Relaxed surfaces of CoRhAs (Pnma)

Miller indices refer to the conventional cell with roughly a = 5.9 Å, b = 3.7 Å, c = 7.0 Å. A slab's termination, or an adsorbate's site, needn't be the most stable one. Unless it was free, the lattice is the bulk crystal's, which may come from another functional.

A (210) slab (16 As, 16 Co and 16 Rh atoms, net moment 21.1 μB), relaxed in r2SCAN:
48
Lattice="6.9244 0 0 0 9.5842 0 0 0 22.6494" pbc="T T F"
As 6.032 2.139 7.177
As 4.354 6.932 7.177
Rh 4.705 4.404 7.57
Rh 5.682 9.196 7.57
Co 3.848 1.617 7.78
Co 0.403 4.008 7.846
Co 6.539 6.409 7.78
Co 3.059 8.801 7.846
Rh 1.151 1.231 8.32
As 2.582 3.487 8.284
Rh 2.311 6.023 8.32
As 0.88 8.279 8.284
As 4.341 0.258 9.557
As 6.046 5.05 9.557
Rh 5.747 2.471 9.732
Rh 4.64 7.263 9.732
Co 3.858 4.557 10.091
Co 6.529 9.349 10.091
Co 3.022 2.121 10.174
Co 0.441 6.913 10.174
Rh 1.163 4.211 10.582
Rh 2.299 9.003 10.582
As 0.86 1.636 10.786
As 2.603 6.428 10.786
As 4.322 3.156 11.864
As 6.065 7.948 11.864
Rh 4.625 0.581 12.067
Rh 5.762 5.373 12.067
Co 6.484 2.671 12.475
Co 3.903 7.463 12.475
Co 0.396 0.235 12.559
Co 3.067 5.027 12.559
Rh 2.284 2.321 12.917
Rh 1.178 7.113 12.917
As 0.879 4.535 13.093
As 2.584 9.327 13.093
Rh 4.614 3.561 14.329
Rh 5.773 8.353 14.329
As 6.044 1.305 14.365
As 4.342 6.097 14.365
Co 3.865 0.784 14.803
Co 6.521 5.576 14.803
Co 0.386 3.175 14.869
Co 3.076 7.967 14.869
Rh 1.242 0.388 15.079
Rh 2.22 5.18 15.079
As 2.57 2.653 15.472
As 0.892 7.445 15.472

A (210) slab with O added as an adsorbate (16 As, 16 Co, 1 O and 16 Rh atoms, net moment 20.3 μB), relaxed in r2SCAN with the first 24 atoms held:
49
Lattice="6.9244 0 0 0 9.5842 0 0 0 22.6494" pbc="T T F"
As 6.032 2.139 5.927
As 4.354 6.932 5.927
Rh 4.705 4.404 6.32
Rh 5.682 9.196 6.32
Co 3.848 1.617 6.53
Co 6.539 6.409 6.53
Co 0.403 4.008 6.596
Co 3.059 8.801 6.596
As 2.582 3.487 7.034
As 0.88 8.279 7.034
Rh 1.151 1.231 7.07
Rh 2.311 6.023 7.07
As 4.341 0.258 8.307
As 6.046 5.05 8.307
Rh 5.747 2.471 8.482
Rh 4.64 7.263 8.482
Co 3.858 4.557 8.841
Co 6.529 9.349 8.841
Co 3.022 2.121 8.924
Co 0.441 6.913 8.924
Rh 1.163 4.211 9.332
Rh 2.299 9.003 9.332
As 0.86 1.636 9.536
As 2.603 6.428 9.536
As 4.326 3.148 10.62
As 6.07 7.941 10.633
Rh 4.628 0.565 10.849
Rh 5.769 5.352 10.817
Co 6.508 2.69 11.184
Co 3.919 7.442 11.213
Co 0.403 0.228 11.297
Co 3.061 5.004 11.281
Rh 2.328 2.269 11.729
Rh 1.157 7.129 11.741
As 0.901 4.525 11.828
As 2.58 9.284 11.836
As 6.092 1.337 13.046
As 4.362 6.031 13.05
Rh 4.624 3.495 13.101
Rh 5.837 8.337 13.225
Co 6.536 5.538 13.534
Co 3.909 0.736 13.578
Co 0.439 3.172 13.611
Co 3.094 7.941 13.634
Rh 1.271 0.425 13.805
Rh 2.238 5.177 13.817
As 2.607 2.652 14.284
As 0.939 7.406 14.297
O 4.356 8.833 14.586

A (210) slab with OH added as an adsorbate (16 As, 16 Co, 1 H, 1 O and 16 Rh atoms, net moment 20.4 μB), relaxed in r2SCAN with the first 24 atoms held:
50
Lattice="6.9244 0 0 0 9.5842 0 0 0 22.6494" pbc="T T F"
As 6.032 2.139 5.927
As 4.354 6.932 5.927
Rh 4.705 4.404 6.32
Rh 5.682 9.196 6.32
Co 3.848 1.617 6.53
Co 6.539 6.409 6.53
Co 0.403 4.008 6.596
Co 3.059 8.801 6.596
As 2.582 3.487 7.034
As 0.88 8.279 7.034
Rh 1.151 1.231 7.07
Rh 2.311 6.023 7.07
As 4.341 0.258 8.307
As 6.046 5.05 8.307
Rh 5.747 2.471 8.482
Rh 4.64 7.263 8.482
Co 3.858 4.557 8.841
Co 6.529 9.349 8.841
Co 3.022 2.121 8.924
Co 0.441 6.913 8.924
Rh 1.163 4.211 9.332
Rh 2.299 9.003 9.332
As 0.86 1.636 9.536
As 2.603 6.428 9.536
As 4.321 3.138 10.6
As 6.076 7.939 10.616
Rh 4.638 0.572 10.81
Rh 5.762 5.371 10.854
Co 6.491 2.658 11.243
Co 3.911 7.457 11.209
Co 0.411 0.217 11.299
Co 3.049 5.009 11.291
Rh 2.266 2.321 11.689
Rh 1.178 7.089 11.708
As 2.597 9.309 11.825
As 0.857 4.511 11.87
Rh 4.557 3.542 13.013
As 6.066 1.3 13.11
As 4.397 6.1 13.073
Rh 5.802 8.344 13.089
Co 3.889 0.761 13.525
Co 3.102 7.962 13.61
Co 0.396 3.186 13.709
Co 6.544 5.532 13.661
Rh 1.271 0.392 13.809
Rh 2.276 5.218 13.774
As 2.599 2.629 14.243
As 0.918 7.463 14.235
O 6.496 4.243 15.124
H 0.213 4.468 15.808
